Relaxed structures from a DFT study of Zn at the Σ3 (112)[1-10] symmetric tilt grain boundary in fcc Cu

They can include metastable forms and reference structures, such as a clean host or a free molecule. Learned potentials proposed many of the starting structures, and made any amorphous part.

A periodic cell (Cu231Zn), relaxed in r2SCAN with the first 20 atoms held:
232
Lattice="5.0567 6.1932 0 -5.0567 6.1932 0 0 0 42.5377" pbc="T T T"
Cu 0 0.061 0.922
Cu -1.264 4.151 0.874
Cu 1.264 4.15 0.874
Cu -2.528 6.254 0.922
Cu 0 6.254 0.922
Cu 2.528 6.254 0.922
Cu -1.264 10.344 0.874
Cu 1.264 10.344 0.874
Cu -2.529 3.63 40.982
Cu 0 3.63 40.982
Cu 2.529 3.63 40.982
Cu 0 9.823 40.982
Cu -3.793 5.758 41.424
Cu -1.264 5.758 41.424
Cu 1.264 5.758 41.424
Cu 3.793 5.758 41.424
Cu -1.264 1.926 42.401
Cu 1.264 1.926 42.401
Cu -1.264 8.119 42.401
Cu 1.264 8.119 42.401
Cu 0.001 2.328 2.025
Cu -2.527 8.521 2.025
Cu 0.001 8.521 2.025
Cu 2.53 8.521 2.025
Cu -3.791 6.578 2.957
Cu -1.263 6.578 2.958
Cu 1.266 6.578 2.958
Cu 3.794 6.578 2.957
Cu -2.525 4.493 3.239
Cu 0.003 4.493 3.239
Cu 2.531 4.493 3.239
Cu 0.003 10.686 3.239
Cu -1.262 2.53 4.211
Cu 1.266 2.53 4.211
Cu -1.262 8.723 4.211
Cu 1.267 8.723 4.211
Cu 0.001 0.479 5.031
Cu -2.527 6.672 5.031
Cu 0.001 6.672 5.031
Cu 2.53 6.672 5.031
Cu -1.264 4.608 5.558
Cu 1.265 4.608 5.558
Cu -1.264 10.801 5.558
Cu 1.265 10.801 5.558
Cu 0 2.572 6.398
Cu -2.528 8.765 6.398
Cu 0 8.765 6.398
Cu 2.529 8.765 6.398
Cu -3.794 6.694 7.159
Cu -1.265 6.694 7.159
Cu 1.263 6.694 7.159
Cu 3.792 6.694 7.158
Cu -2.531 4.633 7.803
Cu -0.003 4.633 7.803
Cu 2.526 4.633 7.803
Cu -0.003 10.827 7.804
Cu -1.267 2.579 8.584
Cu 1.262 2.579 8.584
Cu -1.267 8.773 8.584
Cu 1.262 8.773 8.584
Cu -0.004 0.512 9.322
Cu -2.532 6.705 9.322
Cu -0.004 6.705 9.322
Cu 2.525 6.705 9.322
Cu -1.269 4.644 10.014
Cu 1.259 4.644 10.014
Cu 3.787 4.644 10.015
Cu 1.259 10.837 10.014
Cu -0.005 2.584 10.772
Cu -2.534 8.778 10.772
Cu -0.005 8.778 10.772
Cu 2.523 8.777 10.772
Cu -3.799 6.714 11.501
Cu -1.27 6.714 11.501
Cu 1.258 6.714 11.501
Cu 3.786 6.714 11.501
Cu -2.536 4.651 12.209
Cu -0.007 4.651 12.209
Cu 2.521 4.651 12.209
Cu -0.007 10.844 12.209
Cu -1.272 2.589 12.966
Cu 1.256 2.589 12.966
Cu -1.272 8.783 12.966
Cu 1.257 8.782 12.966
Cu -0.009 0.527 13.684
Cu -2.537 6.721 13.683
Cu -0.008 6.721 13.683
Cu 2.52 6.72 13.684
Cu -3.802 4.655 14.395
Cu -1.274 4.655 14.395
Cu 1.254 4.655 14.395
Cu 3.783 4.656 14.396
Cu -0.011 2.594 15.17
Cu -2.538 8.787 15.171
Cu -0.01 8.787 15.171
Cu 2.519 8.787 15.17
Cu -3.804 6.73 15.863
Cu -1.275 6.729 15.862
Cu 1.254 6.73 15.863
Cu 3.782 6.73 15.864
Cu -2.54 4.66 16.571
Cu -0.012 4.66 16.571
Cu 2.516 4.66 16.57
Cu -0.011 10.853 16.571
Cu -1.277 2.599 17.396
Cu 1.25 2.6 17.394
Cu -1.277 8.793 17.394
Cu 1.254 8.793 17.394
Cu -0.013 0.549 18.029
Cu -2.542 6.741 18.027
Cu -0.013 6.741 18.027
Cu 2.515 6.742 18.029
Cu -3.804 4.663 18.734
Cu -1.278 4.658 18.733
Cu 1.249 4.663 18.734
Cu 3.779 4.666 18.73
Cu -0.014 2.636 19.7
Cu -2.546 8.832 19.681
Cu -0.01 8.832 19.681
Cu 2.515 8.829 19.7
Cu -1.278 6.692 20.145
Cu -3.808 6.702 20.152
Cu 1.252 6.702 20.151
Cu 3.779 6.706 20.151
Cu -1.278 4.327 21.127
Cu 1.252 4.328 21.125
Cu -1.278 10.536 21.117
Cu 1.249 10.522 21.125
Cu -1.279 2.106 22.145
Zn -1.28 8.3 22.142
Cu 1.233 2.104 22.152
Cu -2.549 6.185 22.187
Cu -0.009 6.185 22.187
Cu 2.516 6.193 22.189
Cu 5.04 6.193 22.189
Cu 1.265 8.298 22.15
Cu -2.541 3.936 23.3
Cu -0.018 3.936 23.3
Cu 2.507 3.938 23.304
Cu -0.008 10.131 23.303
Cu -3.809 5.889 24.229
Cu -1.279 5.886 24.23
Cu 1.25 5.889 24.23
Cu 3.777 5.888 24.229
Cu -0.016 1.781 24.528
Cu 2.515 7.975 24.528
Cu -2.549 7.971 24.552
Cu -0.009 7.972 24.553
Cu -1.279 3.751 25.493
Cu 1.247 3.753 25.494
Cu -1.279 9.947 25.494
Cu 1.252 9.946 25.493
Cu -2.542 5.81 26.307
Cu -0.014 5.81 26.307
Cu 2.514 5.808 26.306
Cu -0.013 12.002 26.306
Cu -1.276 1.678 26.845
Cu 1.25 1.679 26.851
Cu -1.276 7.873 26.852
Cu 1.255 7.872 26.851
Cu -2.54 3.717 27.68
Cu -0.013 3.717 27.68
Cu 2.516 3.716 27.681
Cu -0.011 9.91 27.681
Cu -3.803 5.786 28.438
Cu -1.275 5.787 28.439
Cu 1.253 5.786 28.438
Cu 3.782 5.786 28.437
Cu -0.01 1.654 29.089
Cu -2.538 7.847 29.09
Cu -0.009 7.847 29.09
Cu 2.52 7.847 29.089
Cu -1.273 3.707 29.867
Cu 1.255 3.708 29.867
Cu -1.273 9.9 29.866
Cu 1.255 9.901 29.866
Cu -2.537 5.774 30.604
Cu -0.008 5.774 30.603
Cu 2.52 5.774 30.602
Cu -0.008 11.967 30.602
Cu -1.271 1.641 31.299
Cu 1.257 1.641 31.299
Cu -1.271 7.834 31.299
Cu 1.258 7.834 31.298
Cu -2.535 3.7 32.054
Cu -0.007 3.7 32.054
Cu 2.522 3.7 32.053
Cu -0.007 9.893 32.053
Cu -3.799 5.762 32.783
Cu -1.27 5.762 32.783
Cu 1.258 5.762 32.783
Cu 3.787 5.762 32.782
Cu -0.005 1.632 33.492
Cu -2.534 7.825 33.492
Cu -0.005 7.825 33.492
Cu 2.523 7.825 33.492
Cu -1.269 3.692 34.248
Cu 1.26 3.692 34.247
Cu -1.269 9.885 34.247
Cu 1.259 9.885 34.247
Cu -2.532 5.753 34.965
Cu -0.004 5.753 34.965
Cu 2.525 5.753 34.965
Cu -0.004 11.946 34.965
Cu -1.267 1.624 35.677
Cu 1.261 1.624 35.677
Cu -1.267 7.818 35.677
Cu 1.261 7.817 35.677
Cu -2.531 3.684 36.453
Cu -0.002 3.684 36.453
Cu 2.526 3.684 36.453
Cu -0.003 9.877 36.453
Cu -3.794 5.741 37.143
Cu -1.266 5.741 37.143
Cu 1.263 5.741 37.143
Cu 3.791 5.741 37.143
Cu -0.001 1.617 37.851
Cu -2.529 7.81 37.851
Cu -0.001 7.81 37.851
Cu 2.528 7.81 37.851
Cu -1.265 3.674 38.679
Cu 1.264 3.674 38.679
Cu -1.265 9.868 38.679
Cu 1.264 9.868 38.679
Cu -2.528 5.725 39.306
Cu 0 5.725 39.305
Cu 2.528 5.725 39.306
Cu 0 11.919 39.305
Cu -1.263 1.609 40.012
Cu 1.265 1.609 40.012
Cu -1.263 7.802 40.012
Cu 1.265 7.802 40.012

A periodic cell (Cu231Zn), relaxed in r2SCAN with the first 20 atoms held:
232
Lattice="5.0567 6.1932 0 -5.0567 6.1932 0 0 0 42.5377" pbc="T T T"
Cu 0 0.061 0.922
Cu -1.264 4.151 0.874
Cu 1.264 4.15 0.874
Cu -2.528 6.254 0.922
Cu 0 6.254 0.922
Cu 2.528 6.254 0.922
Cu -1.264 10.344 0.874
Cu 1.264 10.344 0.874
Cu -2.529 3.63 40.982
Cu 0 3.63 40.982
Cu 2.529 3.63 40.982
Cu 0 9.823 40.982
Cu -3.793 5.758 41.424
Cu -1.264 5.758 41.424
Cu 1.264 5.758 41.424
Cu 3.793 5.758 41.424
Cu -1.264 1.926 42.401
Cu 1.264 1.926 42.401
Cu -1.264 8.119 42.401
Cu 1.264 8.119 42.401
Cu 0.001 2.329 2.025
Cu -2.527 8.523 2.025
Cu 0.001 8.523 2.025
Cu 2.53 8.523 2.025
Cu -3.791 6.581 2.958
Cu -1.263 6.581 2.958
Cu 1.266 6.581 2.958
Cu 3.794 6.581 2.958
Cu -2.525 4.496 3.238
Cu 0.003 4.496 3.238
Cu 2.531 4.496 3.238
Cu 0.003 10.689 3.238
Cu -1.262 2.535 4.211
Cu 1.267 2.535 4.211
Cu -1.262 8.728 4.211
Cu 1.267 8.728 4.211
Cu 0.002 0.485 5.032
Cu -2.527 6.679 5.032
Cu 0.001 6.679 5.032
Cu 2.53 6.679 5.032
Cu -1.263 4.614 5.557
Cu 1.265 4.614 5.557
Cu -1.263 10.808 5.557
Cu 1.265 10.808 5.557
Cu 0.001 2.58 6.398
Cu -2.528 8.774 6.398
Cu 0.001 8.774 6.398
Cu 2.529 8.774 6.398
Cu -3.793 6.703 7.159
Cu -1.265 6.703 7.159
Cu 1.264 6.703 7.159
Cu 3.792 6.703 7.159
Cu -2.531 4.643 7.803
Cu -0.002 4.643 7.803
Cu 2.526 4.643 7.803
Cu -0.002 10.836 7.803
Cu -1.266 2.59 8.585
Cu 1.262 2.59 8.585
Cu -1.266 8.783 8.585
Cu 1.262 8.783 8.585
Cu -0.003 0.523 9.322
Cu -2.532 6.716 9.323
Cu -0.003 6.716 9.323
Cu 2.525 6.716 9.323
Cu -3.797 4.656 10.014
Cu -1.269 4.656 10.014
Cu 1.26 4.656 10.015
Cu 3.788 4.656 10.015
Cu -0.004 2.596 10.773
Cu -2.533 8.79 10.773
Cu -0.004 8.79 10.773
Cu 2.524 8.79 10.772
Cu -3.798 6.727 11.502
Cu -1.269 6.727 11.502
Cu 1.259 6.727 11.502
Cu 3.787 6.727 11.502
Cu -2.535 4.664 12.209
Cu -0.007 4.664 12.21
Cu 2.522 4.664 12.21
Cu -0.006 10.857 12.21
Cu -1.272 2.604 12.966
Cu 1.257 2.604 12.968
Cu -1.271 8.797 12.968
Cu 1.258 8.797 12.966
Cu -0.008 0.542 13.685
Cu -2.536 6.736 13.684
Cu -0.007 6.735 13.685
Cu 2.521 6.735 13.686
Cu -3.801 4.672 14.395
Cu -1.273 4.672 14.395
Cu 1.256 4.671 14.397
Cu 3.784 4.671 14.397
Cu -0.011 2.611 15.169
Cu -2.537 8.803 15.172
Cu -0.006 8.804 15.169
Cu 2.519 8.803 15.172
Cu -3.802 6.747 15.864
Cu -1.274 6.747 15.864
Cu 1.254 6.747 15.867
Cu 3.783 6.747 15.867
Cu -2.539 4.675 16.571
Cu -0.013 4.677 16.572
Cu 2.518 4.679 16.574
Cu -0.008 10.871 16.572
Cu -1.278 2.617 17.399
Cu 1.246 2.618 17.387
Cu -1.27 8.812 17.388
Cu 1.255 8.81 17.399
Cu -0.012 0.567 18.033
Cu -2.54 6.751 18.029
Cu -0.012 6.761 18.032
Cu 2.517 6.76 18.035
Cu -3.803 4.675 18.738
Cu -1.279 4.675 18.737
Cu 1.244 4.686 18.736
Cu 3.788 4.686 18.737
Cu -0.025 2.654 19.711
Zn -2.541 8.846 19.723
Cu -0.001 8.848 19.712
Cu 2.516 8.846 19.71
Cu -3.814 6.704 20.16
Cu -1.268 6.704 20.16
Cu 1.254 6.717 20.16
Cu 3.777 6.717 20.161
Cu -1.281 4.358 21.134
Cu 1.242 4.364 21.141
Cu -1.268 10.557 21.141
Cu 1.254 10.552 21.134
Cu -1.279 2.131 22.134
Cu 1.251 8.325 22.134
Cu -0.015 0.028 22.207
Cu 1.245 2.127 22.156
Cu -2.542 6.218 22.203
Cu -0.012 6.222 22.207
Cu 2.515 6.22 22.206
Cu -1.274 8.32 22.156
Cu -2.543 3.948 23.3
Cu -0.018 3.949 23.301
Cu 2.514 3.95 23.301
Cu -0.011 10.143 23.301
Cu -3.807 5.89 24.239
Cu -1.28 5.889 24.239
Cu 1.249 5.888 24.241
Cu 3.778 5.888 24.241
Cu -0.017 1.782 24.512
Cu -2.544 7.976 24.513
Cu -0.014 7.975 24.512
Cu 2.513 7.975 24.506
Cu -1.28 3.741 25.487
Cu 1.248 3.741 25.488
Cu -1.279 9.934 25.488
Cu 1.25 9.934 25.487
Cu -2.543 5.79 26.311
Cu -0.015 5.79 26.311
Cu 2.514 5.789 26.311
Cu -0.014 11.983 26.311
Cu -1.278 1.662 26.832
Cu 1.251 1.662 26.833
Cu -1.277 7.855 26.833
Cu 1.252 7.855 26.832
Cu -2.542 3.696 27.676
Cu -0.014 3.696 27.675
Cu 2.515 3.695 27.675
Cu -0.013 9.889 27.675
Cu -3.804 5.768 28.438
Cu -1.276 5.768 28.438
Cu 1.252 5.768 28.437
Cu 3.781 5.768 28.437
Cu -0.011 1.636 29.08
Cu -2.539 7.829 29.081
Cu -0.01 7.829 29.08
Cu 2.518 7.829 29.081
Cu -1.275 3.69 29.862
Cu 1.254 3.69 29.862
Cu -1.274 9.883 29.862
Cu 1.254 9.883 29.862
Cu -2.538 5.757 30.601
Cu -0.009 5.757 30.6
Cu 2.519 5.757 30.601
Cu -0.009 11.951 30.6
Cu -1.272 1.625 31.293
Cu 1.256 1.625 31.293
Cu -1.272 7.819 31.293
Cu 1.256 7.819 31.293
Cu -2.536 3.685 32.05
Cu -0.008 3.686 32.05
Cu 2.521 3.685 32.05
Cu -0.008 9.879 32.05
Cu -3.799 5.749 32.78
Cu -1.271 5.749 32.78
Cu 1.257 5.749 32.78
Cu 3.786 5.749 32.78
Cu -0.006 1.62 33.488
Cu -2.534 7.813 33.488
Cu -0.006 7.813 33.488
Cu 2.523 7.813 33.488
Cu -1.27 3.681 34.245
Cu 1.259 3.681 34.245
Cu -1.269 9.874 34.245
Cu 1.259 9.874 34.245
Cu -2.533 5.743 34.963
Cu -0.004 5.743 34.963
Cu 2.524 5.743 34.963
Cu -0.004 11.936 34.963
Cu -1.268 1.615 35.675
Cu 1.261 1.615 35.675
Cu -1.268 7.809 35.675
Cu 1.261 7.809 35.675
Cu -2.531 3.676 36.451
Cu -0.003 3.677 36.45
Cu 2.525 3.676 36.451
Cu -0.003 9.87 36.45
Cu -3.795 5.734 37.142
Cu -1.266 5.734 37.142
Cu 1.262 5.734 37.142
Cu 3.79 5.734 37.142
Cu -0.001 7.805 37.85
Cu -0.001 1.612 37.85
Cu -2.53 7.805 37.85
Cu 2.527 7.805 37.85
Cu -1.265 3.67 38.678
Cu 1.263 3.671 38.678
Cu -1.265 9.864 38.678
Cu 1.263 9.864 38.678
Cu -2.529 5.722 39.305
Cu 0 5.722 39.305
Cu 2.528 5.722 39.305
Cu 0 11.915 39.305
Cu -1.263 1.607 40.011
Cu 1.265 1.608 40.012
Cu -1.263 7.801 40.012
Cu 1.265 7.801 40.011

A periodic cell (Cu231Zn), relaxed in r2SCAN with the first 20 atoms held:
232
Lattice="5.0567 6.1932 0 -5.0567 6.1932 0 0 0 42.5377" pbc="T T T"
Cu 0 0.061 0.922
Cu -1.264 4.151 0.874
Cu 1.264 4.15 0.874
Cu -2.528 6.254 0.922
Cu 0 6.254 0.922
Cu 2.528 6.254 0.922
Cu -1.264 10.344 0.874
Cu 1.264 10.344 0.874
Cu -2.529 3.63 40.982
Cu 0 3.63 40.982
Cu 2.529 3.63 40.982
Cu 0 9.823 40.982
Cu -3.793 5.758 41.424
Cu -1.264 5.758 41.424
Cu 1.264 5.758 41.424
Cu 3.793 5.758 41.424
Cu -1.264 1.926 42.401
Cu 1.264 1.926 42.401
Cu -1.264 8.119 42.401
Cu 1.264 8.119 42.401
Cu 0.001 2.329 2.025
Cu -2.527 8.522 2.025
Cu 0.001 8.522 2.025
Cu 2.53 8.522 2.025
Cu -3.791 6.579 2.958
Cu -1.263 6.579 2.958
Cu 1.266 6.579 2.958
Cu 3.794 6.579 2.958
Cu -2.525 4.494 3.239
Cu 0.003 4.494 3.239
Cu 2.531 4.494 3.239
Cu 0.003 10.687 3.239
Cu -1.262 2.532 4.211
Cu 1.267 2.532 4.211
Cu -1.262 8.725 4.211
Cu 1.267 8.725 4.211
Cu 0.001 0.482 5.031
Cu -2.527 6.675 5.031
Cu 0.001 6.675 5.031
Cu 2.53 6.675 5.031
Cu -1.264 4.611 5.558
Cu 1.265 4.611 5.558
Cu -1.264 10.804 5.558
Cu 1.265 10.804 5.558
Cu 0 2.576 6.398
Cu -2.528 8.769 6.398
Cu 0 8.769 6.398
Cu 2.529 8.769 6.398
Cu -3.794 6.699 7.159
Cu -1.265 6.698 7.159
Cu 1.263 6.699 7.159
Cu 3.792 6.699 7.159
Cu -2.531 4.638 7.803
Cu -0.003 4.638 7.803
Cu 2.526 4.638 7.804
Cu -0.003 10.831 7.804
Cu -1.267 2.584 8.584
Cu 1.261 2.584 8.584
Cu -1.267 8.777 8.585
Cu 1.262 8.778 8.584
Cu -0.004 0.517 9.322
Cu -2.532 6.71 9.322
Cu -0.004 6.71 9.322
Cu 2.525 6.711 9.323
Cu -1.269 4.65 10.014
Cu -3.798 4.65 10.015
Cu 1.259 4.65 10.015
Cu 3.787 4.65 10.015
Cu -0.005 2.591 10.773
Cu -2.534 8.784 10.772
Cu -0.005 8.784 10.772
Cu 2.523 8.784 10.773
Cu -3.799 6.721 11.502
Cu -1.27 6.721 11.501
Cu 1.258 6.721 11.502
Cu 3.786 6.721 11.503
Cu -2.535 4.658 12.209
Cu -0.008 4.658 12.209
Cu 2.52 4.658 12.21
Cu -0.007 10.851 12.21
Cu -1.272 2.597 12.968
Cu 1.256 2.598 12.967
Cu -1.272 8.79 12.965
Cu 1.257 8.791 12.967
Cu -0.008 0.536 13.686
Cu -2.537 6.729 13.684
Cu -0.009 6.729 13.684
Cu 2.519 6.729 13.686
Cu -3.801 4.665 14.396
Cu -1.274 4.665 14.395
Cu 1.253 4.665 14.395
Cu 3.783 4.665 14.394
Cu -0.01 2.604 15.173
Cu -2.539 8.797 15.169
Cu -0.01 8.797 15.169
Cu 2.519 8.797 15.173
Cu -3.802 6.742 15.865
Cu -1.275 6.74 15.864
Cu 1.252 6.742 15.865
Cu 3.782 6.74 15.865
Cu -2.539 4.672 16.572
Cu -0.013 4.672 16.572
Cu 2.514 4.671 16.567
Cu -0.01 10.865 16.567
Cu -1.277 2.613 17.399
Cu 1.251 2.614 17.396
Cu -1.277 8.803 17.39
Cu 1.251 8.807 17.396
Cu -0.012 0.564 18.03
Cu -2.541 6.754 18.032
Cu -0.015 6.754 18.032
Cu 2.514 6.757 18.03
Cu -3.805 4.677 18.733
Cu -1.277 4.676 18.738
Cu 1.25 4.677 18.733
Cu 3.779 4.677 18.718
Cu -0.016 2.653 19.703
Cu -2.55 8.837 19.688
Cu -0.008 8.837 19.688
Cu 2.514 8.846 19.702
Cu -3.808 6.716 20.156
Cu -1.279 6.716 20.16
Cu 1.249 6.716 20.156
Cu 3.778 6.725 20.153
Cu -1.281 4.356 21.129
Cu 1.229 4.355 21.128
Zn -1.28 10.534 21.123
Cu 1.266 10.549 21.128
Cu -1.281 2.131 22.13
Cu 1.249 2.129 22.128
Cu 1.244 8.323 22.128
Cu -0.013 0.031 22.207
Cu -2.547 6.213 22.202
Cu -0.015 6.213 22.202
Cu 2.508 6.224 22.207
Cu -1.282 8.302 22.17
Cu -2.544 3.945 23.298
Cu -0.02 3.945 23.298
Cu 2.503 3.942 23.307
Cu -0.01 10.136 23.307
Cu -3.809 5.884 24.242
Cu -1.282 5.885 24.238
Cu 1.245 5.883 24.242
Cu 3.775 5.885 24.242
Cu -0.018 1.778 24.503
Cu -2.548 7.97 24.516
Cu -0.016 7.97 24.516
Cu 2.511 7.971 24.503
Cu -1.282 3.736 25.486
Cu 1.243 3.736 25.491
Cu -1.282 9.929 25.49
Cu 1.25 9.929 25.491
Cu -2.544 5.787 26.312
Cu -0.018 5.787 26.312
Cu 2.511 5.785 26.312
Cu -0.016 11.978 26.312
Cu -1.28 1.658 26.83
Cu 1.248 1.658 26.833
Cu -1.28 7.852 26.837
Cu 1.25 7.851 26.833
Cu -2.543 3.693 27.676
Cu -0.017 3.693 27.676
Cu 2.512 3.692 27.676
Cu -0.015 9.885 27.676
Cu -3.806 5.765 28.438
Cu -1.278 5.765 28.439
Cu 1.25 5.765 28.438
Cu 3.779 5.764 28.437
Cu -0.012 1.633 29.08
Cu -2.541 7.826 29.082
Cu -0.012 7.826 29.082
Cu 2.517 7.826 29.08
Cu -1.276 3.687 29.863
Cu 1.252 3.687 29.863
Cu -1.276 9.88 29.862
Cu 1.252 9.88 29.862
Cu -2.539 5.755 30.602
Cu -0.011 5.755 30.602
Cu 2.518 5.755 30.6
Cu -0.011 11.948 30.6
Cu -1.274 1.623 31.293
Cu 1.254 1.623 31.294
Cu -1.274 7.817 31.294
Cu 1.255 7.817 31.294
Cu -2.538 3.684 32.051
Cu -0.009 3.684 32.051
Cu 2.519 3.684 32.05
Cu -0.009 9.877 32.05
Cu -3.801 5.747 32.78
Cu -1.272 5.747 32.781
Cu 1.256 5.747 32.78
Cu 3.784 5.747 32.78
Cu -0.007 1.618 33.489
Cu -2.535 7.812 33.489
Cu -0.007 7.812 33.489
Cu 2.521 7.811 33.489
Cu -1.271 3.679 34.245
Cu 1.258 3.679 34.245
Cu -1.271 9.873 34.245
Cu 1.258 9.873 34.245
Cu -2.534 5.742 34.963
Cu -0.005 5.742 34.963
Cu 2.523 5.742 34.963
Cu -0.005 11.935 34.963
Cu -1.269 1.614 35.675
Cu 1.26 1.615 35.675
Cu -1.269 7.808 35.675
Cu 1.26 7.808 35.675
Cu -2.532 3.676 36.451
Cu -0.004 3.676 36.451
Cu 2.524 3.676 36.451
Cu -0.004 9.869 36.451
Cu -3.796 5.734 37.142
Cu -1.267 5.734 37.142
Cu 1.261 5.734 37.142
Cu 3.79 5.734 37.142
Cu -0.002 1.611 37.85
Cu -2.53 7.804 37.85
Cu -0.002 7.804 37.85
Cu 2.526 7.804 37.85
Cu -1.266 3.67 38.678
Cu 1.263 3.67 38.678
Cu -1.266 9.863 38.678
Cu 1.263 9.863 38.678
Cu -2.529 5.722 39.305
Cu -0.001 5.722 39.305
Cu 2.528 5.722 39.305
Cu -0.001 11.915 39.305
Cu -1.264 1.607 40.012
Cu 1.265 1.607 40.012
Cu -1.264 7.801 40.012
Cu 1.265 7.801 40.012
